Relaxed structures from a DFT study of Ga on Se's site in free-standing monolayer 2H-WSe2

They can include metastable forms and reference structures, such as a clean host or a free molecule. Learned potentials proposed many of the starting structures, and made any amorphous part.

A slab (GaSe71W36, charge -2, net moment 1 μB), relaxed in rev-vdW-DF2:
108
Lattice="19.8263 0 0 -9.9132 17.1701 0 0 0 19" pbc="T T F"
Se 0.001 1.908 7.811
Se 3.325 1.895 7.783
Se 6.615 1.902 7.81
Se 9.913 1.905 7.819
Se 13.212 1.902 7.81
Se 16.504 1.895 7.783
Se -1.65 4.793 7.782
Se 1.649 4.792 7.784
Se 4.954 4.768 7.811
Se 8.26 4.767 7.819
Se 11.566 4.767 7.819
Se 14.872 4.768 7.81
Se -3.303 7.639 7.809
Se 0 7.641 7.804
Se 3.303 7.638 7.809
Se 6.607 7.632 7.819
Se 9.913 7.631 7.823
Se 13.22 7.632 7.819
Se -4.954 10.494 7.818
Se -1.651 10.498 7.813
Se 1.651 10.498 7.813
Se 4.954 10.494 7.818
Se 8.259 10.495 7.819
Se 11.567 10.495 7.819
Se -6.601 13.353 7.809
Se -3.299 13.353 7.813
Se 0 13.354 7.816
Se 3.299 13.353 7.813
Se 6.601 13.352 7.81
Se 9.914 13.359 7.81
Se -8.24 16.209 7.784
Se -4.948 16.212 7.806
Se -1.648 16.212 7.814
Se 1.647 16.212 7.813
Se 4.948 16.212 7.806
Se 8.239 16.206 7.782
W 18.154 2.876 9.449
W 3.312 -0.001 9.478
W 14.869 2.85 9.48
W 1.675 2.872 9.45
W 4.957 2.85 9.481
W 8.26 2.856 9.498
W 11.567 2.856 9.497
W -3.295 5.729 9.48
W -0.002 5.731 9.476
W 3.295 5.729 9.48
W 6.606 5.722 9.494
W 9.913 5.72 9.5
W 13.221 5.721 9.494
W -4.951 8.587 9.496
W -1.65 8.593 9.49
W 1.65 8.593 9.49
W 4.951 8.587 9.497
W 8.259 8.587 9.499
W 11.568 8.587 9.499
W -3.3 11.449 9.497
W 0 11.449 9.496
W 3.3 11.449 9.497
W -6.605 11.451 9.497
W 6.605 11.45 9.497
W 9.913 11.452 9.494
W -8.25 14.315 9.48
W -4.949 14.306 9.491
W -1.65 14.307 9.497
W 1.65 14.307 9.496
W 4.949 14.306 9.491
W 8.251 14.315 9.48
W 9.91 17.145 9.45
W -3.299 17.164 9.491
W 0 17.165 9.497
W 3.298 17.164 9.491
W 6.604 17.166 9.476
Ga 0 1.907 11.218
Se 3.272 1.906 11.161
Se 6.598 1.902 11.173
Se 9.913 1.904 11.177
Se 13.229 1.902 11.172
Se 16.556 1.906 11.158
Se -1.634 4.743 11.159
Se 1.633 4.742 11.158
Se 4.94 4.761 11.16
Se 8.256 4.766 11.176
Se 11.571 4.766 11.176
Se 14.886 4.76 11.159
Se -3.295 7.624 11.171
Se 0 7.625 11.165
Se 3.295 7.624 11.172
Se 6.603 7.629 11.176
Se 9.913 7.631 11.177
Se 13.223 7.628 11.176
Se -4.954 10.494 11.176
Se -1.65 10.492 11.177
Se 1.651 10.493 11.177
Se 4.954 10.495 11.176
Se 8.261 10.5 11.176
Se 11.566 10.5 11.175
Se -6.61 13.367 11.172
Se -3.304 13.356 11.177
Se 0 13.354 11.178
Se 3.304 13.356 11.177
Se 6.61 13.366 11.171
Se 9.914 13.374 11.16
Se -8.276 16.248 11.158
Se -4.962 16.219 11.166
Se -1.653 16.214 11.178
Se 1.653 16.214 11.177
Se 4.962 16.219 11.165
Se 8.275 16.245 11.16
